Relaxed crystal structures

Lu3O4Cl (Cmcm), relaxed in r2SCAN:
{"group": "Cmcm", "cell": {"a": 3.63, "b": 12.316, "c": 10.343}, "sites": [["Lu", "4c", 0, 0.4299, 0.25], ["Lu", "8f", 0, 0.1353, 0.0304], ["O", "8f", 0, 0.979, 0.1274], ["O", "8f", 0, 0.3189, 0.0712], ["Cl", "4c", 0, 0.6636, 0.25]]}

Lu3O4Cl (R-3m), relaxed in r2SCAN:
{"group": "R-3m", "cell": {"a": 3.67, "c": 30.809}, "sites": [["Lu", "3a", 0, 0, 0], ["Lu", "6c", 0, 0, 0.2372], ["O", "6c", 0, 0, 0.3044], ["O", "6c", 0, 0, 0.0891], ["Cl", "3b", 0, 0, 0.5]]}

Lu3O4Cl (Cm), relaxed in r2SCAN:
{"group": "Cm", "cell": {"a": 12.439, "b": 3.659, "c": 5.588, "beta": 110.68}, "sites": [["Lu", "2a", 0.5, 0, 0.5], ["Lu", "2a", 0.1343, 0, 0.0585], ["Lu", "2a", 0.8483, 0, 0.9485], ["O", "2a", 0.0137, 0, 0.2712], ["O", "2a", 0.9681, 0, 0.7342], ["O", "2a", 0.3316, 0, 0.1239], ["O", "2a", 0.6503, 0, 0.8691], ["Cl", "2a", 0.7231, 0, 0.4422]]}
